Relaxed surfaces of Na2TiAs2 (Ibam)

Miller indices refer to the conventional cell with roughly a = 6.7 Å, b = 12.0 Å, c = 6.2 Å. A slab's termination, or an adsorbate's site, needn't be the most stable one. Unless it was free, the lattice is the bulk crystal's, which may come from another functional.

A (010) slab (12 As, 12 Na and 6 Ti atoms), relaxed in r2SCAN+rVV10:
30
Lattice="6.3143 0 0 0 6.7178 0 0 0 30.2619" pbc="T T F"
Na 3.157 0.995 7.548
Na 0 5.723 7.548
As 0 1.944 7.923
As 3.157 4.773 7.923
Ti 1.579 3.359 9.171
Ti 4.736 3.359 9.171
As 3.157 1.95 10.425
As 0 4.768 10.425
Na 0 1.005 10.966
Na 3.157 5.713 10.966
Na 3.157 2.365 13.352
Na 0 4.352 13.352
As 0 1.419 13.899
As 3.157 5.298 13.899
Ti 1.579 0 15.131
Ti 4.736 0 15.131
As 3.157 1.419 16.363
As 0 5.298 16.363
Na 0 2.365 16.91
Na 3.157 4.352 16.91
Na 3.157 1.005 19.296
Na 0 5.713 19.296
As 0 1.95 19.837
As 3.157 4.768 19.837
Ti 1.579 3.359 21.091
Ti 4.736 3.359 21.091
As 3.157 1.944 22.339
As 0 4.773 22.339
Na 0 0.995 22.714
Na 3.157 5.723 22.714

A (110) slab (12 As, 12 Na and 6 Ti atoms), relaxed in r2SCAN+rVV10:
30
Lattice="6.3143 0 0 3.1572 6.824 0 0 0 32.3883" pbc="T T F"
Na 6.314 0.361 7.647
As 3.157 0.401 8.481
Na 6.314 4.22 9.383
As 3.157 5.099 9.761
Ti 1.591 0.049 10.348
Ti 4.724 0.049 10.348
As 6.314 1.822 10.959
Na 3.157 2.744 11.512
As 6.314 6.472 12.196
Na 6.314 3.71 13.277
Na 3.157 6.444 13.259
As 3.157 3.691 14.354
Na 3.157 0.595 15.021
As 6.314 1.538 15.557
Ti 1.579 3.307 16.194
Ti 4.735 3.307 16.194
As 6.314 5.075 16.831
Na 3.157 6.018 17.367
As 3.157 2.923 18.034
Na 3.157 0.169 19.129
Na 6.314 2.903 19.111
As 6.314 0.142 20.193
Na 3.157 3.869 20.876
As 6.314 4.792 21.429
Ti 4.724 6.565 22.04
Ti 7.905 6.565 22.04
As 3.157 1.514 22.628
Na 6.314 2.393 23.005
As 3.157 6.212 23.907
Na 6.314 6.252 24.741

A (211) slab (16 As, 16 Na and 8 Ti atoms), relaxed in r2SCAN+rVV10:
40
Lattice="7.5189 0 0 0.7848 11.6473 0 0 0 25.2824" pbc="T T F"
Ti 7.676 10.29 7.649
As 2.409 11.098 7.685
Na 3.668 1.908 8.239
As 1.012 3.53 8.21
Na 6.33 5.367 8.22
As 7.184 8.132 8.377
Na 4.657 9.622 8.778
Na 2.089 6.66 8.9
Ti 0.578 1.249 8.977
As 5.844 0.266 9.158
As 4.264 4.652 10.171
Ti 1.996 3.702 10.427
Na 1.099 10.057 10.727
Na 6.474 7.191 11.142
As 1.632 1.406 11.219
As 3.546 8.503 11.199
Na 6.4 2.969 11.419
Na 5.002 11.623 11.676
Ti 3.356 6.167 11.887
As 1.063 5.283 12.072
As 6.891 9.585 13.21
Ti 4.598 8.701 13.396
Na 2.952 3.245 13.606
Na 0.769 0.252 13.864
As 5.537 1.815 14.064
As 4.408 6.365 14.084
Na 1.48 7.678 14.141
Na 6.855 4.811 14.555
Ti 5.958 11.166 14.855
As 3.69 10.216 15.111
As 1.326 2.955 16.124
Ti 6.592 1.972 16.305
Na 5.865 8.208 16.382
Na 3.297 5.246 16.505
As 0.77 6.736 16.905
Na 3.501 1.313 17.044
Na 1.624 9.501 17.062
As 6.942 11.338 17.072
As 5.545 3.771 17.598
Ti 7.796 4.578 17.634

A (130) slab (16 As, 16 Na and 8 Ti atoms), relaxed in r2SCAN+rVV10:
40
Lattice="6.3143 0 0 3.1572 11.6972 0 0 0 30.5261" pbc="T T F"
Na 6.314 5.363 7.565
As 3.157 5.443 8.369
As 6.314 7.739 9.782
Na 3.157 8.672 9.922
Ti 4.734 5.889 10.192
Ti 7.895 5.889 10.192
As 6.314 4.027 10.393
Na 3.157 3.072 10.537
Na 6.314 10.348 10.996
As 3.157 11.016 11.731
As 3.157 6.383 12.017
Na 6.314 6.924 12.953
As 3.157 1.739 13.137
Na 6.314 2.843 13.095
Ti 4.725 11.605 13.531
Ti 7.904 11.605 13.531
Na 3.157 8.677 13.887
As 6.314 9.773 13.95
Na 3.157 4.509 14.287
As 6.314 4.992 15.222
As 6.314 0.549 15.304
Na 3.157 1.033 16.239
As 3.157 7.466 16.576
Na 6.314 8.562 16.639
Ti 1.568 5.633 16.995
Ti 4.747 5.633 16.995
Na 6.314 2.699 17.431
As 3.157 3.802 17.389
Na 3.157 10.315 17.573
As 6.314 10.855 18.509
As 6.314 6.222 18.795
Na 3.157 6.891 19.53
Na 3.157 2.47 19.989
As 6.314 1.514 20.133
Ti 4.738 11.349 20.334
Ti 7.891 11.349 20.334
Na 6.314 8.567 20.604
As 3.157 9.5 20.744
As 3.157 0.099 22.157
Na 6.314 0.178 22.961

A (121) slab (12 As, 12 Na and 6 Ti atoms), relaxed in r2SCAN+rVV10:
30
Lattice="7.5189 0 0 0.3497 9.2129 0 0 0 25.3507" pbc="T T F"
Na 3.823 0.647 7.967
Ti 5.714 3.286 8.191
Na 0.454 7.691 8.224
As 6.578 1.167 8.684
As 3.388 3.411 8.885
As 6.537 5.339 9.155
As 3.092 7.662 9.31
Ti 4.184 5.537 9.813
Na 1.423 1.592 10.344
Na 5.951 8.358 10.785
Na 1.07 5.042 11.167
Na 5.281 2.726 11.365
Ti 2.848 7.751 11.739
As 3.891 5.59 12.271
As 3.473 0.629 12.606
As 0.61 7.872 12.745
As 0.192 2.91 13.08
Ti 1.235 0.75 13.611
Na 6.321 5.774 13.985
Na 3.012 3.458 14.184
Na 5.651 0.143 14.565
Na 2.66 6.909 15.007
Ti 7.418 2.964 15.538
As 0.991 0.839 16.04
As 5.065 3.161 16.196
As 0.695 5.09 16.465
As 5.024 7.334 16.667
Na 3.629 0.809 17.127
Ti 5.888 5.214 17.16
Na 7.778 7.853 17.384

A (100) slab (16 As, 16 Na and 8 Ti atoms), relaxed in r2SCAN+rVV10:
40
Lattice="6.3143 0 0 0 11.8802 0 0 0 29.6295" pbc="T T F"
Na 0 4.237 7.591
Na 3.157 7.643 7.591
As 3.157 4.682 8.269
As 0 7.198 8.269
Ti 1.579 5.94 9.681
Ti 4.736 5.94 9.681
Na 0 1.772 11.057
As 0 4.678 11.08
As 3.157 7.203 11.08
Na 3.157 10.108 11.057
As 3.157 1.211 11.826
As 0 10.67 11.826
Na 3.157 4.134 12.024
Na 0 7.746 12.024
Ti 1.579 0 13.264
Ti 4.736 0 13.264
Na 0 4.137 14.074
Na 3.157 7.743 14.074
As 0 1.246 14.675
As 3.157 10.634 14.675
As 3.157 4.694 14.954
As 0 7.186 14.954
Na 3.157 1.803 15.556
Na 0 10.077 15.556
Ti 1.579 5.94 16.365
Ti 4.736 5.94 16.365
Na 0 1.806 17.606
Na 3.157 10.074 17.606
As 0 4.73 17.803
As 3.157 7.151 17.803
As 3.157 1.262 18.549
As 0 10.618 18.549
Na 3.157 4.168 18.573
Na 0 7.712 18.573
Ti 1.579 0 19.949
Ti 4.736 0 19.949
As 0 1.258 21.361
As 3.157 10.622 21.361
Na 3.157 1.703 22.038
Na 0 10.177 22.038

A (332) slab (28 As, 28 Na and 14 Ti atoms), relaxed in r2SCAN+rVV10:
70
Lattice="11.6737 0 0 4.1122 13.0137 0 0 0 26.4301" pbc="T T F"
Ti 12.639 7.036 7.447
Na 6.035 5.752 7.797
Na 1.851 3.968 8.008
As 3.18 6.514 8.025
As 11.642 9.154 7.984
As 7.613 8.111 8.307
As 11.076 5.535 8.564
Ti 9.941 7.677 8.951
Na 9.047 10.797 8.963
Ti 7.932 1.32 9.106
Na 4.49 8.792 9.136
As 6.836 3.435 9.493
Na 1.163 0.072 9.595
Na 12.964 11.184 9.572
As 10.098 0.874 9.82
As 2.898 2.275 9.996
As 10.543 12.858 10.34
Ti 5.231 1.971 10.631
Na 4.138 5.216 10.597
Na 12.781 7.243 10.63
Na 11.292 3.41 10.721
Ti 7.387 8.554 10.68
As 6.285 10.75 10.933
Na 8.381 5.426 10.968
As 9.709 8.188 11.382
As 14.146 9.619 11.684
As 5.856 7.184 12.054
Na 8.124 1.579 12.39
Ti 2.683 2.803 12.378
Ti 4.807 9.399 12.366
Na 10.904 10.704 12.43
Na 15.167 12.572 12.377
As 1.657 5.024 12.646
Na 7.747 12.647 12.667
As 5.017 2.438 13.044
As 9.511 4.037 13.386
As 1.198 1.451 13.784
Na 10.894 6.842 13.763
Na 6.405 4.896 14.04
Na 7.737 8.786 14
Ti 11.845 3.673 14.052
Na 3.474 6.917 14.053
Ti 13.834 10.09 14.064
As 12.785 12.305 14.376
As 4.495 9.87 14.746
As 8.932 11.301 15.048
Na 6.148 1.049 15.462
As 12.356 8.74 15.498
Na 3.236 3.065 15.709
Ti 11.254 10.935 15.75
Na 10.391 1.26 15.833
Ti 9.298 4.504 15.799
Na 5.859 12.246 15.8
As 8.098 6.632 16.09
As 11.63 4.201 16.435
As 4.431 5.601 16.61
Na 13.366 6.404 16.835
As 7.693 3.04 16.937
Na 5.677 8.305 16.858
Ti 6.597 5.155 17.324
Na 14.151 10.697 17.294
Na 9.593 8.692 17.467
Ti 8.7 11.812 17.479
As 3.452 0.941 17.866
As 11.027 11.378 18.123
Na 1.004 2.507 18.422
As 6.999 10.335 18.446
As 15.461 12.975 18.405
Na 8.493 0.724 18.633
Ti 6.001 12.453 18.983

A (011) slab (12 As, 12 Na and 6 Ti atoms), relaxed in r2SCAN+rVV10:
30
Lattice="6.7178 0 0 -3.3589 6.727 0 0 0 30.3892" pbc="T T F"
As 5.234 0.979 7.527
Na 2.333 1.522 7.788
Ti 3.086 5.852 8.118
Na -0.984 3.428 8.956
As 1.854 4.037 9.161
As -1.992 6.267 9.905
Na 4.324 0.088 10.407
Ti 3.397 4.498 10.991
Na 1.052 2.086 11.565
As 4.804 2.678 11.858
As 2.012 4.908 12.991
Na -0.928 5.28 13.324
Ti 3.373 3.058 13.817
Na 5.721 0.755 14.343
As 1.95 1.198 14.57
As 4.768 3.365 15.819
Na 0.996 3.808 16.046
Ti 3.345 1.505 16.572
Na -2.431 6.01 17.065
As 1.346 6.383 17.399
As 1.913 1.886 18.531
Na -1.052 2.478 18.825
Ti 3.321 0.065 19.399
Na 2.394 4.476 19.983
As -1.367 5.023 20.484
As 4.864 0.527 21.229
Na 0.984 1.136 21.433
Ti 0.273 5.439 22.271
Na 4.385 3.041 22.601
As 1.484 3.584 22.862

A (132) slab (20 As, 20 Na and 10 Ti atoms), relaxed in r2SCAN+rVV10:
50
Lattice="7.5189 0 0 3.3507 14.4624 0 0 0 27.3234" pbc="T T F"
Na 3.292 12.165 7.953
Na 3.821 0.048 8.146
As 9.307 9.682 8.271
Ti 7.103 9.87 8.88
As 6.038 12.051 8.923
As 6.56 0.32 9.051
Ti 5.755 2.522 9.091
Na 8.379 6.815 9.736
As 3.419 2.473 9.781
Na 3.828 9.067 10.195
As 6.569 4.37 10.441
Na 8.85 12.262 10.52
Na 1.44 0.326 10.699
Ti 4.237 4.284 11.218
As 6.779 9.201 11.219
Ti 5.737 11.454 11.286
As 3.202 6.493 11.353
Na 5.242 1.095 12.014
Na 1.082 3.473 12.328
As 3.512 11.347 12.283
Na 6.07 6.639 12.681
As 6.767 13.188 12.698
Na 9.278 8.971 12.994
As 3.914 3.623 13.592
Ti 4.494 13.158 13.642
As 7.688 0.945 13.732
Ti 2.94 5.872 13.682
Na 5.674 10.059 14.33
As 8.186 5.842 14.625
Na 8.882 12.391 14.642
Na 3.001 1.095 14.995
As 3.922 7.683 15.04
Na 6.359 3.473 15.309
Ti 9.215 7.576 16.038
As 4.231 12.537 15.97
Ti 7.365 0.284 16.106
As 8.174 9.83 16.105
Na 2.643 4.242 16.624
Na 6.103 6.768 16.804
As 5.033 0.198 16.882
Na 3.606 9.963 17.128
As 0.664 2.095 17.543
Na 6.574 12.215 17.587
Ti 5.847 2.046 18.233
As 5.042 4.247 18.273
As 8.914 6.979 18.401
Ti 7.85 9.16 18.443
As 5.646 9.348 19.052
Na 7.781 4.52 19.177
Na 4.142 6.865 19.371

A (312) slab (24 As, 24 Na and 12 Ti atoms), relaxed in r2SCAN+rVV10:
60
Lattice="7.5189 0 0 -1.0818 18.5629 0 0 0 25.3155" pbc="T T F"
As 4.921 17.556 7.548
Na 0.453 16.281 7.713
Na 3.86 0.871 8.003
Ti 4.542 15.212 8.026
Ti 4.979 5.841 8.231
As 2.428 14.314 8.221
As -0.291 6.624 8.405
As 4.502 3.59 8.607
Na 7.012 2.214 8.879
Na 1.979 5.019 9.236
Na 1.721 9.011 9.316
As 6.543 10.579 9.606
Na 4.162 12.298 9.646
Ti 5.879 17.48 9.793
As 0.601 18.517 9.752
As 3.896 7.201 9.963
Ti 6.155 8.201 9.951
Na 0.524 13.219 10.137
As 5.678 15.058 10.197
Na 2.717 16.381 10.588
Na 3.822 2.214 11.164
Na 5.912 5.18 11.268
As 0.842 3.535 11.453
As 5.96 0.155 11.672
Ti 0.707 1.11 11.695
As 2.356 11.207 11.675
Ti 0.039 10.376 11.823
As -0.367 7.983 12.203
Na 2.208 6.53 12.425
Na 4.402 9.331 12.537
Na 4.686 13.682 12.778
Na -0.639 16.483 12.89
As 1.936 15.03 13.112
Ti 1.531 12.637 13.492
Ti 1.944 3.34 13.62
As 4.21 4.295 13.643
As 6.732 11.806 13.641
As 1.81 0.915 13.863
Na 3.176 17.834 14.048
Na 6.348 2.237 14.152
Na 6.372 6.632 14.728
As 3.41 7.956 15.118
Na 1.045 9.794 15.179
Ti 2.934 14.812 15.364
As 5.192 15.812 15.353
Ti 3.209 5.533 15.523
As 0.969 4.496 15.564
Na 4.926 10.715 15.669
As 2.546 12.434 15.71
Na -0.152 14.002 16
Na -0.41 17.994 16.08
Na 3.158 2.237 16.437
As 5.668 0.86 16.709
As 1.86 16.389 16.91
As 6.661 8.699 17.094
Ti 4.109 17.173 17.084
Na 6.31 3.579 17.313
Ti 4.547 7.801 17.289
Na 1.117 6.732 17.602
As 4.168 5.457 17.767

A (101) slab (12 As, 12 Na and 6 Ti atoms), relaxed in r2SCAN+rVV10:
30
Lattice="7.5189 0 0 -1.8666 7.2836 0 0 0 27.2633" pbc="T T F"
As 1.535 3.787 7.724
Ti 3.627 4.751 7.819
Na -0.469 5.815 7.79
As 3.928 7.134 8.064
Na 3.409 1.561 8.647
Na -0.319 2.338 9.401
As 4.77 3.993 9.863
Ti 4.973 6.42 10.167
As 1.6 0.032 10.38
Na 1.864 5.199 10.566
Na 3.867 2.071 12.067
As 4.025 7.196 12.297
Ti 0.633 0.877 12.47
As 1.008 3.287 12.686
Na 6.059 4.879 12.99
Na 2.244 5.821 14.273
As 1.644 0.13 14.577
Ti 2.019 2.539 14.794
As 4.279 3.504 14.967
Na 6.304 1.345 15.197
Na -1.079 5.502 16.697
As 1.051 3.384 16.883
Ti 3.331 4.28 17.096
As 3.534 6.707 17.401
Na 2.97 1.078 17.862
Na 6.761 1.856 18.616
As 4.376 3.566 19.199
Ti 4.676 5.949 19.445
Na 1.254 4.885 19.473
As -0.75 6.913 19.54

A (143) slab (28 As, 28 Na and 14 Ti atoms), relaxed in r2SCAN+rVV10:
70
Lattice="7.5189 0 0 -1.1672 20.1417 0 0 0 28.2903" pbc="T T F"
Na 6.279 17.63 7.914
As 4.754 15.157 7.983
Na 2.646 19.893 8.411
Ti 2.553 15.228 8.606
As 1.478 17.381 8.922
Na 3.649 12.002 9.183
As 5.384 20.062 9.348
Ti 5.748 2.104 9.617
As 1.889 9.573 9.592
Na -0.717 14.296 9.784
Ti -0.311 9.497 10.239
As 3.411 1.987 10.297
Na 4.324 17.387 10.499
As 6.123 11.625 10.648
Na 0.849 6.218 10.817
As 2.228 14.276 10.848
Na 0.273 19.869 10.982
As 6.578 3.757 11.189
Ti 1.201 16.502 11.195
Na 3.876 8.538 11.4
Ti 4.236 3.624 11.924
Na 1.46 11.577 11.996
As 6.494 16.274 12.175
As 3.252 5.833 12.318
Na 5.247 0.359 12.363
As 6.858 8.457 12.445
Na 4.73 13.863 12.548
As 2.236 18.062 12.796
Ti 5.84 10.677 12.871
Na 1.076 2.649 12.981
Na 6.083 5.779 13.675
Ti -0.032 17.899 13.742
As 3.583 10.565 13.808
Na 1.087 14.723 14.069
As -1.004 20.122 14.084
As 3.92 2.691 14.206
Na 1.828 8.09 14.222
Ti 2.947 4.915 14.548
As -0.668 12.248 14.482
Na 4.352 17.034 14.616
Na 3.007 0.022 15.309
Ti 4.594 12.136 15.419
As 0.68 4.751 15.495
Na 5.705 8.95 15.742
As 3.577 14.356 15.845
Na 6.354 2.312 15.927
As -0.337 16.98 15.972
As 3.941 6.539 16.115
Na 1.455 11.236 16.294
Ti 6.199 19.189 16.366
Na 6.558 14.275 16.89
Ti 1.715 6.311 17.095
As 3.857 19.056 17.101
Na 2.643 2.944 17.309
As 0.688 8.537 17.442
Na 2.066 16.595 17.474
As 4.312 11.189 17.642
Na 6.11 5.426 17.791
As 0.671 0.685 17.994
Ti 3.227 13.316 18.051
Na 3.633 8.518 18.506
Ti 5.854 0.567 18.673
As 1.026 13.24 18.699
As 5.051 2.751 18.942
Na 6.785 10.811 19.107
As 1.438 5.432 19.368
Ti 0.363 7.586 19.684
Na 0.269 2.921 19.879
As 5.681 7.657 20.307
Na 4.155 5.183 20.376

A (143) slab (44 As, 44 Na and 22 Ti atoms), relaxed in r2SCAN+rVV10:
110
Lattice="7.5189 0 0 -1.1672 20.1417 0 0 0 34.9454" pbc="T T F"
Na 6.31 17.674 7.885
As 4.785 15.208 7.978
Na 2.664 19.891 8.42
Ti 2.579 15.243 8.589
As 1.488 17.386 8.95
Na 3.655 11.986 9.189
As 5.396 20.085 9.346
Ti 5.74 2.12 9.62
As 1.889 9.581 9.581
Na -0.707 14.291 9.784
Ti -0.318 9.517 10.215
As 3.409 1.988 10.319
Na 4.382 17.377 10.493
As 6.119 11.635 10.685
Na 0.844 6.247 10.783
As 2.248 14.246 10.809
Na 0.289 19.829 10.966
As 6.566 3.793 11.172
Ti 1.251 16.47 11.211
Na 3.86 8.512 11.391
Ti 4.24 3.636 11.94
Na 1.481 11.559 12.025
As 6.545 16.251 12.211
Na 5.242 0.363 12.346
As 3.211 5.822 12.343
As 6.842 8.416 12.382
Na 4.713 13.857 12.585
As 2.289 18.049 12.797
Na 1.12 2.674 12.883
Ti 5.85 10.627 12.888
Na 6.058 5.802 13.69
As 3.594 10.455 13.842
Ti 0.038 17.882 13.751
As -0.939 20.127 13.954
Na 0.958 14.681 14.125
As 3.937 2.703 14.223
Na 1.74 8.067 14.218
As -0.682 12.202 14.505
Ti 2.923 4.906 14.577
Na 4.412 17.006 14.591
Na 3.033 0.08 15.346
Ti 4.573 12.076 15.413
As 0.641 4.709 15.487
As 3.543 14.303 15.552
Na 6.389 2.323 15.845
Na 5.503 8.935 15.828
As -0.289 17.056 16.038
As 3.852 6.51 16.192
Na 1.467 11.202 16.224
Ti 6.245 19.294 16.238
Ti 1.584 6.318 17.08
Na 6.299 14.429 17.083
As 3.959 19.09 17.111
As 0.549 8.545 17.224
Na 2.571 3.135 17.395
Na 2.211 16.718 17.551
As 4.233 11.309 17.721
As 0.823 0.764 17.835
Na 6.002 5.425 17.862
Ti 3.198 13.536 17.865
Ti 6.056 0.559 18.708
Na 3.315 8.652 18.721
As 0.93 13.343 18.754
As 5.072 2.797 18.908
Na 6.799 10.918 19.118
Na 5.912 17.53 19.1
As 1.24 5.55 19.394
Ti 0.209 7.778 19.532
As 4.141 15.144 19.458
Na 1.749 19.773 19.6
Na 0.37 2.848 20.355
As 5.464 7.652 20.441
Ti 1.859 14.947 20.369
Na 3.042 11.787 20.728
As 0.845 17.151 20.723
Na 3.824 5.172 20.82
As 4.554 19.868 20.992
As 1.188 9.399 21.103
Ti 4.744 1.971 21.195
Na 6.243 14.051 21.255
As 2.493 1.805 22.148
Ti 6.451 9.226 22.057
Na 3.662 17.18 22.062
Na 0.069 5.996 22.361
As 5.459 11.437 22.563
As 1.571 14.032 22.602
Na -0.46 19.491 22.599
As 5.756 3.602 22.735
Na 3.301 8.295 22.921
Ti 0.543 16.217 23.006
Na 0.922 11.341 23.554
Ti 3.531 3.384 23.735
As 5.735 16.061 23.773
Na 4.493 0.025 23.979
As 2.534 5.608 24.136
Na 3.938 13.607 24.162
As 6.182 8.219 24.26
Na 0.4 2.477 24.452
As 1.373 17.865 24.626
Ti 5.101 10.337 24.731
Na 5.489 5.563 25.162
Ti -0.958 17.733 25.326
As 2.893 10.272 25.364
As 5.738 19.911 25.6
Na 1.127 7.867 25.756
As 3.295 2.468 25.995
Ti 2.203 4.61 26.356
Na 0.951 20.104 26.525
As -0.003 4.645 26.967
Na 5.991 2.18 27.061
